Relaxed structures: I4/mmm TiAl3(112) on I4/mcm Ni2B(211)

4 cells of TiAl3(112) on 4 of Ni2B(211), with [1-31] along [11-3]; the film is strained by +0.5% and −4.9% in the plane and +0.2% along its normal. The learned potential PET-MAD placed the film on the substrate, for up to three pairs of terminations. DFT then relaxed up to 6 Å on each side of the interface, with the rest of the substrate held and the rest of the film rigid, and the same atoms of each slab alone.

The interface (72 Al, 48 B, 96 Ni and 24 Ti atoms), relaxed in r2SCAN+rVV10:
240
Lattice="3.2477 6.4157 0 -13.0074 6.4157 0 0 0 38.4" pbc="T T F"
B -3.186 3.022 7.374
B 0.878 3.022 7.374
B -8.065 9.438 7.374
B -4.002 9.438 7.374
Ni -9.295 6.128 7.491
Ni -5.231 6.128 7.491
Ni -1.167 6.128 7.491
Ni 2.897 6.128 7.491
Ni -5.222 3.356 7.604
Ni -1.158 3.356 7.604
Ni -10.102 9.772 7.604
Ni -6.038 9.772 7.604
Ni -2.299 1.215 7.667
Ni -11.243 7.631 7.667
Ni -7.179 7.631 7.667
Ni -3.116 7.631 7.667
B -0.218 1.644 7.95
B -9.162 8.059 7.95
B -5.098 8.059 7.95
B -1.034 8.059 7.95
Ni -7.277 4.943 7.981
Ni -3.213 4.943 7.981
Ni 0.851 4.943 7.981
Ni -8.093 11.359 7.981
B -10.333 6.392 9.142
B -6.269 6.392 9.142
B -2.205 6.392 9.142
B 1.859 6.392 9.142
Ni -3.292 2.978 9.378
Ni 0.771 2.978 9.378
Ni -8.172 9.394 9.378
Ni -4.109 9.394 9.378
Ni -5.281 4.588 9.623
Ni -1.217 4.588 9.623
Ni -12.32 6.729 9.62
Ni -8.257 6.729 9.62
Ni -4.193 6.729 9.62
Ni -0.129 6.729 9.62
Ni -10.161 11.004 9.623
Ni -6.097 11.004 9.623
Ni -1.283 1.928 9.944
Ni -10.227 8.344 9.944
Ni -6.163 8.344 9.944
Ni -2.099 8.344 9.944
B -7.315 4.933 10.075
B -3.251 4.933 10.075
B 0.812 4.933 10.075
B -8.131 11.348 10.075
B -4.361 3.385 11.098
B -0.297 3.385 11.098
B -9.241 9.8 11.098
B -5.177 9.8 11.098
Ni -10.354 6.353 11.24
Ni -6.29 6.353 11.24
Ni -2.226 6.353 11.24
Ni 1.838 6.353 11.24
Ni 0.68 1.579 11.583
Ni -6.37 3.708 11.562
Ni -2.306 3.708 11.562
Ni 1.758 3.708 11.562
Ni -8.264 7.995 11.583
Ni -4.2 7.995 11.583
Ni -0.136 7.995 11.583
Ni -7.186 10.124 11.562
Ni -8.348 5.339 11.891
Ni -4.284 5.339 11.891
Ni -0.22 5.339 11.891
Ni -9.164 11.754 11.891
B -1.357 1.884 12.05
B -10.301 8.3 12.05
B -6.237 8.3 12.05
B -2.173 8.3 12.05
B -11.383 6.791 13.025
B -7.32 6.791 13.025
B -3.256 6.791 13.025
B 0.808 6.791 13.025
Ni -4.381 3.344 13.192
Ni -0.337 3.337 13.206
Ni -9.293 9.744 13.199
Ni -5.212 9.762 13.191
Ni -0.417 0.649 13.492
Ni -6.371 4.996 13.501
Ni -2.291 4.97 13.54
Ni -9.361 7.108 13.517
Ni -5.281 7.12 13.497
Ni -1.222 7.095 13.51
Ni -7.197 11.392 13.539
Ni 1.718 4.951 13.556
Ni -2.385 2.306 13.843
Ni -7.266 8.743 13.843
Ni -3.191 8.753 13.832
Ni -11.344 8.715 13.863
B -8.397 5.298 13.985
B -4.273 5.301 13.957
B -0.275 5.27 14.03
B -9.219 11.674 13.988
B -1.371 3.74 15.04
B -5.405 3.781 14.972
B -10.335 10.121 15.014
B -6.246 10.195 14.973
Ni -7.384 6.771 15.139
Ni -11.461 6.706 15.155
Ni 0.719 6.723 15.17
Ni -3.275 6.783 15.15
Ni -7.441 4.121 15.44
Ni -0.48 1.899 15.454
Ni -3.359 4.119 15.513
Ni 0.638 4.053 15.542
Ni -9.384 8.329 15.543
Ni -5.302 8.407 15.475
Ni -1.204 8.397 15.458
Ni -8.29 10.461 15.472
Ni -5.353 5.764 15.605
Ni 2.721 5.633 15.737
Ni -9.437 5.713 15.772
Ni -1.327 5.683 15.807
B -11.405 8.644 15.946
B -3.212 8.745 15.925
B -2.41 2.289 15.952
B -7.313 8.68 15.986
B -12.528 6.991 16.901
B -4.297 7.262 16.935
B -8.45 7.094 16.984
B -0.329 7.052 17.005
Ni -5.381 3.875 17.094
Ni -6.297 10.151 17.097
Ni -10.457 10.05 17.197
Ni -1.485 3.764 17.294
Ni -7.333 5.481 17.376
Ni -1.56 0.939 17.489
B -5.364 5.863 17.503
Ni -10.534 7.437 17.525
Ni -2.305 7.624 17.464
Ni -8.318 11.639 17.519
Ni 0.418 2.438 17.62
Ni -3.496 2.58 17.648
Ni -3.421 5.432 17.583
Ni -6.229 7.651 17.591
Ni -4.203 9.264 17.641
Ni 0.563 5.218 17.701
B 2.683 5.555 17.721
B -9.415 5.668 17.818
Ni -8.364 8.929 17.768
B -1.409 5.821 17.871
Al -5.676 2.911 19.392
Al -12.186 6.545 19.408
Al -9.371 10.209 19.443
Al -1.238 2.064 19.506
Ti -0.396 7.407 19.527
Al -3.284 3.903 19.602
Al -0.746 4.638 19.649
Al -7.737 4.88 19.561
Al -2.839 6.589 19.616
Ti -6.929 10.738 19.591
Ti 1.296 2.826 19.7
Al 1.658 5.617 19.749
Ti -5.349 5.856 19.658
Al -9.701 7.139 19.698
Al -7.314 7.864 19.687
Al -4.924 8.586 19.716
Al 0.344 1.266 21.838
Al -6.153 4.367 21.836
Ti -8.191 6.425 21.849
Al -4.123 2.42 21.851
Ti -1.678 3.266 21.879
Al -3.727 5.222 21.908
Al -10.633 5.664 21.881
Al -1.279 6.05 21.888
Al 1.154 6.907 21.92
Al -5.753 7.199 21.943
Ti -3.315 8.014 21.874
Al -10.216 8.488 21.916
Al -7.793 9.277 21.894
Al -5.358 10.033 21.903
Ti -9.811 11.296 21.86
Al 0.767 4.065 21.959
Al -2.565 1.781 24.181
Al -0.129 2.584 24.185
Ti -4.595 3.788 24.181
Al -2.155 4.589 24.18
Al -9.068 4.989 24.181
Ti 0.28 5.392 24.181
Al -6.632 5.792 24.185
Al 2.721 6.192 24.18
Al -4.193 6.593 24.181
Ti -11.099 6.996 24.181
Al -1.757 7.396 24.185
Al -8.658 7.796 24.18
Ti -6.223 8.6 24.181
Al -3.783 9.4 24.18
Al -10.696 9.801 24.181
Al -8.26 10.604 24.185
Ti -0.993 1.149 26.466
Al -3.03 3.153 26.471
Al -0.591 3.954 26.467
Ti -7.497 4.357 26.466
Al 1.845 4.757 26.471
Al -5.056 5.158 26.465
Ti -2.621 5.961 26.466
Al -9.534 6.361 26.471
Al -0.181 6.762 26.465
Al -7.094 7.162 26.467
Al -4.658 7.965 26.471
Al -11.56 8.366 26.465
Al -2.219 8.766 26.467
Ti -9.125 9.169 26.466
Al -6.684 9.97 26.465
Al -8.722 11.974 26.467
Al -1.451 2.479 28.719
Al -7.955 5.686 28.719
Al -3.079 7.29 28.719
Al -9.583 10.498 28.719
Ti 0.973 3.322 28.785
Al -5.937 3.715 28.756
Al -3.496 4.515 28.753
Al -1.062 5.319 28.756
Al 1.38 6.119 28.753
Ti -5.531 6.53 28.785
Al -12.441 6.923 28.756
Al -9.999 7.723 28.753
Ti -0.655 8.134 28.785
Al -7.565 8.527 28.756
Al -5.124 9.326 28.753
Ti -7.159 11.342 28.785
Ti -1.922 3.828 30.963
Ti -8.426 7.036 30.963
Ti -3.55 8.64 30.963
Ti -10.054 11.848 30.963
Al 0.075 1.886 31.057
Al -4.425 3.213 31.082
Al 0.451 4.817 31.082
Al -6.429 5.094 31.057
Al -3.939 5.899 31.053
Al -10.929 6.42 31.082
Al -1.553 6.698 31.057
Al 0.936 7.503 31.053
Al -6.053 8.024 31.082
Al -10.443 9.107 31.053
Al -8.057 9.906 31.057
Al -5.567 10.711 31.053

The strained slab of I4/mmm TiAl3(112) alone (72 Al and 24 Ti atoms), relaxed in r2SCAN+rVV10:
96
Lattice="3.2477 6.4157 0 -13.0074 6.4157 0 0 0 25.6" pbc="T T F"
Al -1.159 1.769 6.925
Al -7.663 4.977 6.925
Al -2.788 6.581 6.925
Al -9.291 9.789 6.925
Al -5.641 3.05 7.057
Al -3.27 3.87 7.066
Al -0.766 4.654 7.057
Al 1.606 5.474 7.066
Al -12.145 6.258 7.057
Al -9.773 7.078 7.066
Al -7.269 7.861 7.057
Al -4.898 8.682 7.066
Ti 1.226 2.715 7.171
Ti -5.278 5.923 7.17
Ti -0.403 7.527 7.17
Ti -6.906 10.734 7.171
Al 0.357 1.224 9.348
Ti -1.671 3.211 9.323
Al -6.147 4.432 9.348
Al -1.271 6.036 9.348
Ti -8.175 6.418 9.323
Ti -3.299 8.022 9.323
Al -7.775 9.244 9.348
Ti -9.803 11.23 9.323
Al -4.12 2.446 9.4
Al 0.755 4.05 9.4
Al -3.707 5.234 9.36
Al -10.624 5.654 9.4
Al 1.169 6.837 9.36
Al -5.748 7.258 9.4
Al -10.21 8.441 9.36
Al -5.335 10.045 9.36
Al -2.545 1.765 11.657
Al -0.109 2.568 11.66
Ti -4.576 3.772 11.656
Al -2.135 4.572 11.655
Al -9.049 4.973 11.657
Ti 0.3 5.375 11.656
Al -6.613 5.776 11.66
Al 2.741 6.176 11.655
Al -4.173 6.577 11.657
Ti -11.079 6.979 11.656
Al -1.737 7.38 11.66
Al -8.639 7.78 11.655
Ti -6.204 8.583 11.656
Al -3.763 9.384 11.655
Al -10.677 9.785 11.657
Al -8.241 10.587 11.66
Ti -0.974 1.133 13.942
Al -3.011 3.137 13.946
Al -0.571 3.938 13.942
Ti -7.477 4.341 13.942
Al 1.865 4.741 13.946
Al -5.037 5.141 13.941
Ti -2.602 5.945 13.942
Al -9.514 6.345 13.946
Al -0.161 6.745 13.941
Al -7.075 7.146 13.942
Al -4.639 7.949 13.946
Al -11.54 8.349 13.941
Al -2.199 8.75 13.942
Ti -9.105 9.152 13.942
Al -6.665 9.953 13.941
Al -8.703 11.958 13.942
Al -1.431 2.462 16.195
Al -5.918 3.699 16.232
Al -3.476 4.498 16.228
Al -1.042 5.303 16.232
Al -7.935 5.67 16.195
Al 1.4 6.102 16.228
Al -12.421 6.907 16.232
Al -3.059 7.274 16.195
Al -9.98 7.706 16.228
Al -7.546 8.511 16.232
Al -5.104 9.31 16.228
Al -9.563 10.482 16.195
Ti 0.992 3.306 16.26
Ti -5.511 6.514 16.26
Ti -0.636 8.118 16.26
Ti -7.139 11.326 16.26
Ti -1.903 3.812 18.439
Ti -8.406 7.02 18.439
Ti -3.531 8.624 18.439
Ti -10.034 11.832 18.439
Al 0.094 1.87 18.532
Al -6.409 5.078 18.532
Al -3.92 5.883 18.529
Al -1.534 6.682 18.532
Al 0.956 7.487 18.529
Al -10.423 9.091 18.529
Al -8.037 9.89 18.532
Al -5.548 10.695 18.529
Al -4.405 3.196 18.557
Al 0.47 4.8 18.557
Al -10.909 6.404 18.557
Al -6.033 8.008 18.557
